Relaxed structures from a DFT study of a Si dangling bond (backed by two Si and one Ge) near the interface of nitrided SiO2 on Si0.75Ge0.25(110) strained to Si

They can include metastable forms and reference structures, such as a clean host or a free molecule. Learned potentials proposed many of the starting structures, and made any amorphous part.

A periodic cell (Ge24H3N8O68Si131, charge +1), relaxed in HSE06:
234
Lattice="10.8886 0 0 0 11.5491 0 -0.7137 -0.4219 31.6983" pbc="T T T"
Si 1.353 7.778 0.524
Si 2.517 5.646 0.687
Si 7.752 1.772 0.876
Si 7.957 5.514 0.928
Si 6.692 7.494 0.914
Si 2.813 9.545 0.894
Si 6.548 11.336 0.939
Si 7.964 9.451 1.039
Si 1.243 11.352 1.005
Si 2.336 1.892 1.079
Si 1.064 3.863 1.105
Si 6.511 3.699 1.157
Ge 10.795 7.608 2.617
Si 9.309 1.783 2.719
Si 3.775 5.728 2.746
Si 9.314 5.699 2.831
Si 3.784 1.749 2.934
Ge 5.306 7.538 2.87
Si 3.96 9.502 2.904
Si 9.349 9.514 2.909
Si 5.221 11.433 2.883
Si 10.711 11.422 2.896
Ge 5.095 3.749 3.011
Si 10.587 3.758 2.954
Si 7.943 1.811 4.678
Si 2.492 5.679 4.723
Si 1.129 7.57 4.726
Si 1.141 3.762 4.801
Si 6.624 3.757 4.838
Si 7.982 5.686 4.785
Ge 2.513 9.498 4.804
Ge 7.964 9.507 4.85
Si 6.583 11.464 4.791
Ge 2.463 1.788 4.887
Si 6.602 7.554 4.861
Si 1.089 11.412 4.857
Ge 9.279 1.791 6.682
Si 3.885 5.661 6.655
Si 9.322 5.701 6.711
Si 10.678 7.604 6.691
Ge 3.909 1.819 6.832
Si 5.282 3.769 6.757
Ge 10.696 3.763 6.764
Si 5.229 7.585 6.759
Si 3.897 9.512 6.764
Si 9.312 9.498 6.812
Si 5.277 11.413 6.76
Si 10.653 11.398 6.768
Ge 2.518 5.67 8.632
Si 1.137 7.616 8.636
Ge 1.151 -0.115 8.71
Si 7.939 1.803 8.673
Si 1.155 3.717 8.726
Si 6.596 3.721 8.683
Ge 7.952 5.678 8.666
Si 6.564 7.616 8.703
Si 2.538 9.491 8.684
Si 7.958 9.507 8.732
Si 6.611 11.424 8.7
Si 2.518 1.831 8.77
Si 9.306 1.799 10.599
Si -0.191 3.691 10.64
Ge 5.223 3.743 10.632
Si 3.88 5.703 10.589
Ge 9.366 5.675 10.648
Si -0.169 7.641 10.611
Si 5.232 7.601 10.636
Si 3.841 9.476 10.64
Si -0.224 -0.114 10.665
Ge 5.219 -0.126 10.668
Si 3.832 1.812 10.702
Si 9.322 9.517 10.653
Si 7.925 1.801 12.507
Ge 2.484 5.682 12.52
Si 1.172 -0.121 12.564
Si 1.149 3.695 12.563
Si 6.588 3.704 12.576
Ge 7.934 5.672 12.627
Si 1.119 7.641 12.581
Si 6.544 7.61 12.581
Si 2.527 9.517 12.587
Ge 7.963 9.516 12.634
Si 6.577 -0.094 12.652
Si 2.524 1.788 12.656
Ge 9.307 1.806 14.443
Ge -0.176 -0.16 14.535
Si 5.231 3.672 14.474
Si -0.236 3.761 14.452
Ge 3.93 5.663 14.479
Si -0.216 7.601 14.53
Si 5.258 7.653 14.531
Si 3.888 9.567 14.517
Si 5.286 -0.117 14.639
Si 3.865 1.768 14.615
Si 9.336 5.681 14.559
Si 9.308 9.489 14.62
Si 1.134 3.737 16.314
Si 6.523 3.719 16.396
Si 2.515 5.616 16.375
Ge 1.27 7.629 16.407
Si 6.659 7.669 16.421
Si 1.103 -0.103 16.542
Si 2.437 1.825 16.518
Ge 7.875 1.775 16.468
Ge 7.916 5.649 16.495
Si 2.582 9.601 16.463
Si 8.076 9.516 16.629
Si 6.565 11.322 16.675
Si 9.572 1.867 18.066
Si 3.929 5.639 18.192
Si 5.22 7.566 18.217
Si 5.217 3.709 18.312
Si -0.117 3.849 18.289
Si 9.422 5.742 18.324
Si 0.008 7.518 18.391
Si 3.745 1.784 18.458
Si 3.794 9.383 18.462
Si -0.233 -0.112 18.569
Si 5.065 -0.107 18.566
Si 9.457 9.364 18.605
O 0.952 3.969 19.525
O 6.349 3.986 19.508
O 3.193 5.84 19.646
O 2.732 8.904 19.639
O 5.962 7.467 19.674
O 0.708 0.251 19.844
O 9.069 5.931 19.936
N 0.655 7.098 19.991
O 8.617 9.047 19.978
O 5.627 0.409 20.076
N 3.16 1.411 20.11
Si 1.864 8.075 20.758
Si 1.67 1.057 20.866
Si 10.288 6.349 20.971
Si 4.621 1.292 21.051
Si 6.009 4.036 21.106
Si 1.055 3.925 21.159
Si 3.455 5.689 21.242
O 4.95 2.852 21.304
Si 5.922 7.14 21.254
O 0.904 2.351 21.496
N 5.2 5.548 21.509
Si 8.539 8.473 21.507
O 1.124 9.246 21.603
O 2.519 4.432 21.66
O 7.429 7.326 21.727
N -0.218 4.891 21.818
O 7.338 3.554 21.904
N 2.84 7.169 21.902
O 9.837 7.59 21.917
O 2.016 0.115 22.109
O 5.146 8.301 22.075
O 8.291 9.781 22.387
O 4.685 0.669 22.527
O 8.25 0.918 22.537
Si 1.723 10.223 22.739
Si 7.812 2.433 23.006
Si 3.824 8.133 22.993
O 3.097 9.547 23.254
Si 8.054 11.042 23.348
Si 10.014 4.514 23.392
O 9.182 3.111 23.566
Si 5.522 0.769 23.914
O 6.488 2.118 23.943
O 8.987 5.663 23.865
O 0.682 10.425 23.913
O 6.548 11.062 23.948
O 0.485 4.478 24.276
O 4.256 7.579 24.448
O 9.075 10.868 24.571
O 6.759 6.842 24.747
O 4.427 0.678 25.106
Si -0.325 10.62 25.132
Si 8.168 6.158 25.181
Si 5.341 6.992 25.508
O 0.798 6.811 25.623
Si 0.932 5.178 25.659
O 4.806 5.546 25.92
O 9.058 7.294 25.896
O 0.059 0.397 25.973
O 2.397 4.628 26.064
H 7.892 5.025 26.071
O -0.198 9.295 26.053
Si -0.357 7.716 26.372
Si 4.15 -0.058 26.527
O 4.995 10.139 26.536
O -0.234 4.738 26.691
Si 3.829 4.701 26.853
O 5.554 7.757 26.927
O 2.628 11.06 26.929
O 4.664 3.326 27.072
Si -0.421 0.794 27.466
O 8.985 0.147 27.611
O 4.721 0.849 27.719
O -0.435 2.372 27.717
Si 5.633 9.19 27.663
O 7.156 9.677 27.887
O -0.257 7.461 27.964
Si -0.181 3.922 28.068
Si 4.849 2.321 28.329
O 3.565 5.344 28.318
Si 1.915 10.733 28.364
O 0.633 0.141 28.513
O 1.506 9.191 28.621
Si 8.216 10.664 28.587
O 1.269 4.169 28.71
O 9.611 4.534 29.084
O 4.816 9.222 29.089
O 6.2 2.292 29.215
Si 0.705 7.887 29.184
O 3.638 2.723 29.3
O 9.352 9.735 29.256
Si 2.317 5.221 29.353
O 1.76 6.717 29.486
O 2.978 11.053 29.558
O 7.453 0.003 29.697
O 8.6 2.399 30.014
Si 7.263 1.531 30.2
Si 4.009 10.011 30.272
Si 9.133 3.849 30.463
H 2.691 0.985 30.732
N -0.092 8.038 30.719
Si 9.683 9.348 30.782
Si 3.424 3.106 30.854
N 2.644 4.653 30.939
O 8.084 4.815 31.222
O 4.989 10.88 31.211
O 3.128 9.079 31.272
N 2.607 1.738 31.406
O -0.511 3.526 31.413
H 5.081 7.12 31.424
O 4.866 3.341 31.518
O 8.299 8.936 31.477
O -0.563 10.664 31.485

A periodic cell (Ge24H3N8O68Si131, net moment 1 μB), relaxed in HSE06:
234
Lattice="10.8886 0 0 0 11.5491 0 -0.7137 -0.4219 31.6983" pbc="T T T"
Si 1.353 7.779 0.524
Si 2.518 5.646 0.687
Si 7.752 1.77 0.874
Si 7.962 5.511 0.931
Si 6.697 7.492 0.916
Si 2.816 9.544 0.893
Si 6.548 11.334 0.938
Si 7.968 9.451 1.04
Si 1.246 11.352 1.006
Si 2.343 1.891 1.081
Si 1.067 3.86 1.106
Si 6.512 3.699 1.157
Ge 10.798 7.607 2.62
Si 9.31 1.781 2.719
Si 3.776 5.726 2.746
Si 9.318 5.697 2.834
Si 3.787 1.747 2.937
Ge 5.31 7.535 2.87
Si 3.961 9.499 2.904
Si 9.352 9.513 2.91
Si 5.224 11.43 2.884
Si 10.716 11.421 2.898
Ge 5.099 3.748 3.013
Si 10.592 3.756 2.955
Si 7.948 1.808 4.681
Si 2.497 5.677 4.726
Si 1.132 7.568 4.73
Si 1.144 3.759 4.805
Si 6.627 3.754 4.841
Si 7.987 5.683 4.789
Ge 2.518 9.496 4.807
Si 6.587 11.461 4.793
Ge 2.468 1.786 4.891
Si 6.605 7.552 4.863
Ge 7.969 9.504 4.853
Si 1.091 11.41 4.86
Ge 9.281 1.788 6.687
Si 3.888 5.658 6.66
Si 9.325 5.698 6.717
Si 10.683 7.601 6.696
Ge 3.914 1.816 6.838
Si 5.287 3.767 6.762
Ge 10.7 3.76 6.77
Si 5.234 7.582 6.762
Si 3.901 9.509 6.768
Si 9.316 9.495 6.816
Si 5.282 11.41 6.763
Si 10.658 11.396 6.773
Ge 2.524 5.666 8.639
Si 1.141 7.613 8.642
Si 7.944 1.8 8.68
Si 1.159 3.714 8.733
Si 6.6 3.719 8.69
Ge 7.957 5.676 8.674
Si 6.567 7.613 8.707
Si 2.543 9.488 8.689
Si 7.963 9.505 8.736
Ge 1.154 11.431 8.717
Si 6.613 11.422 8.704
Si 2.523 1.828 8.775
Si 9.307 1.797 10.609
Si -0.186 3.687 10.648
Ge 5.23 3.74 10.642
Si 3.883 5.699 10.598
Si -0.166 7.638 10.617
Si 5.235 7.599 10.64
Si 3.844 9.474 10.646
Si -0.22 -0.116 10.674
Ge 5.224 -0.128 10.675
Si 3.835 1.81 10.708
Ge 9.372 5.67 10.657
Si 9.324 9.515 10.658
Si 7.944 1.798 12.527
Ge 2.486 5.678 12.529
Si 1.169 -0.123 12.578
Si 1.146 3.692 12.578
Si 6.598 3.695 12.586
Ge 7.939 5.668 12.635
Si 1.121 7.639 12.587
Si 6.553 7.605 12.581
Si 2.528 9.518 12.592
Ge 7.967 9.515 12.64
Si 6.584 -0.09 12.656
Si 2.524 1.786 12.659
Ge 9.284 1.805 14.494
Si -0.236 3.749 14.466
Si 5.234 3.668 14.481
Ge 3.935 5.66 14.486
Si -0.219 7.601 14.534
Si 5.262 7.651 14.524
Si 3.901 9.562 14.515
Ge -0.174 -0.148 14.551
Si 5.292 -0.114 14.642
Si 3.864 1.765 14.619
Si 9.34 5.674 14.569
Si 9.314 9.495 14.625
Si 1.117 3.732 16.345
Si 6.533 3.697 16.398
Si 2.503 5.602 16.366
Ge 1.277 7.625 16.403
Si 6.665 7.671 16.412
Si 2.587 9.601 16.45
Si 2.423 1.818 16.511
Ge 7.922 1.788 16.53
Ge 7.908 5.648 16.5
Si 1.106 -0.126 16.562
Si 8.073 9.523 16.631
Si 6.58 -0.199 16.67
Si 3.924 5.645 18.177
Si 5.218 7.569 18.204
Si 5.208 3.717 18.299
Si -0.158 3.79 18.287
Si 9.44 5.716 18.311
Si 3.743 1.786 18.445
Si 9.371 1.883 18.394
Si -0.009 7.522 18.372
Si -0.254 -0.06 18.54
Si 3.799 9.387 18.451
Si 5.07 -0.103 18.553
Si 9.475 9.395 18.597
O 0.942 3.981 19.511
O 6.332 4 19.506
O 3.195 5.857 19.637
O 2.74 8.912 19.637
O 5.961 7.459 19.663
O 0.721 0.241 19.825
O 9.068 5.938 19.924
N 0.651 7.107 19.977
O 8.62 9.053 19.968
O 5.622 0.406 20.073
N 3.159 1.419 20.104
Si 1.859 8.081 20.739
Si 1.662 1.058 20.844
Si 4.617 1.294 21.039
Si 10.286 6.353 20.951
Si 1.05 3.926 21.134
Si 6 4.041 21.099
Si 3.448 5.695 21.23
Si 5.921 7.14 21.241
O 4.954 2.849 21.316
O 0.904 2.354 21.486
N 5.193 5.553 21.511
Si 8.54 8.474 21.487
O 2.513 4.438 21.647
O 1.121 9.248 21.597
O 7.424 7.333 21.722
N -0.216 4.898 21.811
O 7.332 3.569 21.904
N 2.832 7.175 21.894
O 9.834 7.588 21.909
O 2.007 0.125 22.103
O 5.146 8.303 22.066
O 8.292 9.777 22.383
O 4.681 0.667 22.519
O 8.247 0.921 22.529
Si 1.725 10.229 22.721
Si 7.81 2.439 22.99
Si 3.819 8.138 22.974
O 3.099 9.555 23.244
Si 8.054 11.043 23.332
Si 10.013 4.516 23.372
O 9.179 3.115 23.557
Si 5.523 0.772 23.897
O 6.488 2.119 23.935
O 8.99 5.666 23.862
O 0.692 10.419 23.912
O 6.551 11.064 23.942
O 0.477 4.477 24.275
O 4.251 7.587 24.438
O 9.077 10.874 24.559
O 6.756 6.843 24.742
O 4.432 0.682 25.1
Si -0.326 10.619 25.117
Si 8.165 6.156 25.17
Si 5.334 6.998 25.493
O 0.791 6.812 25.624
Si 0.924 5.178 25.651
O 4.798 5.553 25.914
O 9.05 7.29 25.899
O 0.06 0.394 25.967
O -0.209 9.297 26.049
O 2.39 4.631 26.064
H 7.886 5.023 26.06
Si -0.365 7.719 26.366
Si 4.154 -0.054 26.516
O 5.007 10.149 26.534
O -0.235 4.739 26.694
Si 3.824 4.707 26.846
O 5.548 7.76 26.918
O 2.635 11.055 26.924
O 4.662 3.333 27.069
Si -0.419 0.789 27.457
O 8.986 0.145 27.609
O 4.714 0.855 27.714
O -0.434 2.368 27.715
Si 5.635 9.189 27.656
O 7.16 9.668 27.89
O -0.264 7.469 27.961
Si -0.18 3.917 28.065
Si 4.848 2.326 28.324
O 3.562 5.346 28.315
Si 1.919 10.73 28.357
O 0.636 0.138 28.506
O 1.51 9.188 28.617
Si 8.217 10.662 28.584
O 1.27 4.16 28.71
O 9.615 4.529 29.085
O 4.817 9.221 29.083
O 6.199 2.293 29.209
Si 0.702 7.888 29.18
O 3.64 2.727 29.299
Si 2.315 5.218 29.349
O 9.355 9.74 29.256
O 1.75 6.711 29.48
O 2.979 11.052 29.554
O 7.449 0.004 29.689
O 8.598 2.396 30.011
Si 7.26 1.531 30.197
Si 4.01 10.009 30.268
Si 9.136 3.843 30.464
H 2.695 0.987 30.73
N -0.091 8.039 30.717
Si 9.686 9.35 30.782
Si 3.427 3.109 30.853
N 2.645 4.654 30.936
O 8.09 4.811 31.223
O 4.991 10.877 31.207
O 3.129 9.076 31.268
N 2.612 1.74 31.406
O -0.508 3.514 31.412
H 5.091 7.117 31.423
O 4.869 3.345 31.515
O 8.3 8.939 31.474
O -0.559 10.666 31.485

A periodic cell (Ge24H3N8O68Si131, charge -1), relaxed in HSE06:
234
Lattice="10.8886 0 0 0 11.5491 0 -0.7137 -0.4219 31.6983" pbc="T T T"
Si 1.354 7.779 0.522
Si 2.52 5.646 0.686
Si 7.753 1.768 0.872
Si 7.968 5.509 0.933
Si 6.703 7.49 0.917
Si 2.82 9.543 0.891
Si 6.548 11.332 0.937
Si 7.973 9.451 1.04
Si 1.251 11.352 1.006
Si 2.35 1.891 1.082
Si 1.071 3.858 1.106
Si 6.515 3.698 1.157
Ge 10.803 7.606 2.62
Si 9.312 1.78 2.718
Si 3.779 5.724 2.745
Si 9.322 5.695 2.834
Si 3.791 1.745 2.939
Ge 5.314 7.533 2.871
Si 3.963 9.497 2.902
Si 9.355 9.513 2.911
Si 5.228 11.428 2.884
Si 10.72 11.421 2.897
Ge 5.104 3.747 3.013
Si 10.596 3.754 2.955
Si 7.953 1.807 4.683
Si 2.502 5.675 4.727
Si 1.137 7.566 4.732
Si 1.147 3.757 4.807
Si 6.632 3.753 4.843
Si 7.992 5.682 4.791
Ge 2.522 9.495 4.81
Si 6.59 11.459 4.794
Ge 2.474 1.784 4.894
Si 6.609 7.55 4.865
Ge 7.974 9.503 4.855
Si 1.095 11.409 4.861
Ge 9.284 1.787 6.692
Si 3.892 5.656 6.664
Si 9.329 5.697 6.721
Si 10.688 7.599 6.699
Ge 3.918 1.815 6.842
Si 5.294 3.765 6.766
Ge 10.705 3.759 6.774
Si 5.24 7.581 6.765
Si 3.906 9.508 6.772
Si 9.32 9.494 6.819
Si 5.288 11.409 6.767
Si 10.664 11.395 6.775
Ge 2.53 5.664 8.645
Si 1.146 7.612 8.646
Si 7.95 1.798 8.688
Si 1.163 3.712 8.739
Si 6.604 3.718 8.696
Ge 7.965 5.674 8.681
Si 6.573 7.611 8.711
Si 2.548 9.487 8.694
Si 7.969 9.503 8.741
Ge 1.157 11.429 8.723
Si 6.618 11.42 8.71
Si 2.528 1.826 8.78
Si 9.31 1.796 10.621
Si 3.888 5.697 10.607
Si -0.159 7.638 10.623
Si 5.241 7.597 10.645
Si -0.216 -0.116 10.68
Ge 5.231 -0.128 10.682
Si 3.84 1.809 10.713
Si -0.18 3.685 10.655
Ge 5.237 3.739 10.65
Ge 9.377 5.669 10.667
Si 3.85 9.473 10.652
Si 9.328 9.514 10.665
Si 7.958 1.798 12.549
Ge 2.494 5.674 12.54
Si 1.173 -0.124 12.585
Si 1.149 3.692 12.587
Si 6.606 3.691 12.595
Ge 7.944 5.667 12.645
Si 1.129 7.638 12.595
Si 6.557 7.603 12.588
Si 2.536 9.52 12.6
Ge 7.971 9.516 12.648
Si 6.592 -0.086 12.664
Si 2.529 1.786 12.662
Ge 9.265 1.807 14.542
Si -0.233 3.737 14.474
Si 5.248 3.66 14.495
Ge 3.941 5.65 14.502
Si -0.22 7.602 14.535
Si 5.261 7.649 14.531
Si 3.911 9.567 14.525
Ge -0.17 -0.133 14.555
Si 3.87 1.764 14.622
Si 9.347 5.666 14.576
Si 9.322 9.504 14.629
Si 5.306 -0.108 14.655
Si 1.086 3.721 16.379
Si 6.569 3.66 16.401
Si 2.479 5.588 16.363
Ge 1.282 7.628 16.398
Si 6.676 7.672 16.408
Si 2.573 9.617 16.444
Si 2.417 1.817 16.503
Ge 7.906 5.641 16.503
Si 1.085 -0.119 16.582
Si 8.074 9.53 16.633
Si 6.612 -0.164 16.675
Ge 8.018 1.796 16.658
Si 3.919 5.645 18.155
Si 5.209 7.574 18.185
Si -0.23 3.664 18.303
Si 5.212 3.723 18.281
Si 9.466 5.669 18.292
Si 3.747 1.79 18.433
Si -0.028 7.519 18.352
Si 3.798 9.396 18.436
Si 5.08 -0.099 18.543
Si -0.323 0.051 18.525
Si 9.5 9.434 18.585
Si 9.143 1.896 18.773
O 0.918 3.962 19.496
O 6.31 4.038 19.504
O 3.201 5.86 19.623
O 2.749 8.917 19.634
O 5.936 7.465 19.656
O 0.73 0.254 19.79
O 9.075 5.932 19.903
N 0.65 7.108 19.959
O 8.631 9.062 19.953
O 5.608 0.389 20.08
N 3.158 1.434 20.095
Si 1.854 8.082 20.718
Si 1.655 1.063 20.819
Si 10.287 6.351 20.928
Si 4.61 1.297 21.028
Si 1.044 3.918 21.109
Si 5.993 4.051 21.094
Si 3.442 5.696 21.214
Si 5.912 7.145 21.23
O 4.963 2.847 21.317
O 0.912 2.353 21.498
N 5.183 5.561 21.518
Si 8.542 8.476 21.461
O 2.505 4.441 21.628
O 1.113 9.242 21.586
O 7.418 7.34 21.703
N -0.212 4.902 21.803
O 7.323 3.594 21.914
N 2.825 7.177 21.882
O 9.828 7.581 21.894
O 2.004 0.121 22.079
O 5.145 8.307 22.07
O 8.294 9.77 22.38
O 4.667 0.674 22.517
O 8.245 0.922 22.528
Si 1.72 10.231 22.698
Si 7.808 2.444 22.971
Si 3.809 8.138 22.959
O 3.088 9.553 23.239
Si 8.05 11.041 23.316
Si 10.013 4.516 23.351
O 9.177 3.118 23.548
Si 5.523 0.776 23.881
O 6.49 2.12 23.927
O 8.994 5.668 23.858
O 0.689 10.425 23.897
O 6.546 11.063 23.932
O 0.469 4.473 24.274
O 4.24 7.589 24.431
O 9.069 10.873 24.554
O 6.752 6.846 24.735
O 4.439 0.688 25.097
Si -0.331 10.618 25.096
Si 8.162 6.156 25.156
Si 5.327 7.002 25.477
Si 0.918 5.177 25.642
O 0.787 6.811 25.622
O 4.795 5.557 25.911
O 9.043 7.288 25.897
O 0.058 0.389 25.958
H 7.879 5.026 26.049
O -0.211 9.298 26.036
O 2.385 4.633 26.062
Si -0.371 7.721 26.356
Si 4.159 -0.05 26.506
O 5.015 10.156 26.534
O -0.233 4.741 26.697
Si 3.821 4.71 26.838
O 5.542 7.762 26.908
O 2.64 11.054 26.918
O 4.66 3.337 27.067
Si -0.418 0.784 27.446
O 8.985 0.144 27.606
Si 5.636 9.187 27.649
O 4.71 0.858 27.712
O -0.433 2.363 27.71
O 7.162 9.66 27.892
O -0.27 7.477 27.955
Si -0.178 3.912 28.061
Si 4.847 2.329 28.318
O 3.559 5.346 28.311
Si 1.923 10.727 28.348
O 0.637 0.133 28.496
O 1.515 9.185 28.612
Si 8.216 10.661 28.58
O 1.271 4.149 28.711
O 9.619 4.523 29.085
O 4.817 9.22 29.078
O 6.2 2.295 29.204
Si 0.699 7.888 29.172
O 3.643 2.729 29.299
Si 2.313 5.215 29.345
O 9.357 9.744 29.256
O 1.741 6.705 29.471
O 2.979 11.05 29.549
O 7.445 0.003 29.683
O 8.598 2.392 30.009
Si 7.257 1.529 30.194
Si 4.011 10.007 30.263
Si 9.14 3.837 30.464
H 2.698 0.989 30.727
N -0.089 8.04 30.712
Si 9.689 9.352 30.78
Si 3.43 3.111 30.852
N 2.647 4.656 30.933
O 8.095 4.806 31.222
O 4.992 10.873 31.204
O 3.13 9.074 31.263
N 2.617 1.741 31.404
O -0.503 3.505 31.409
H 5.1 7.116 31.421
O 4.873 3.349 31.513
O 8.303 8.942 31.471
O -0.553 10.667 31.482
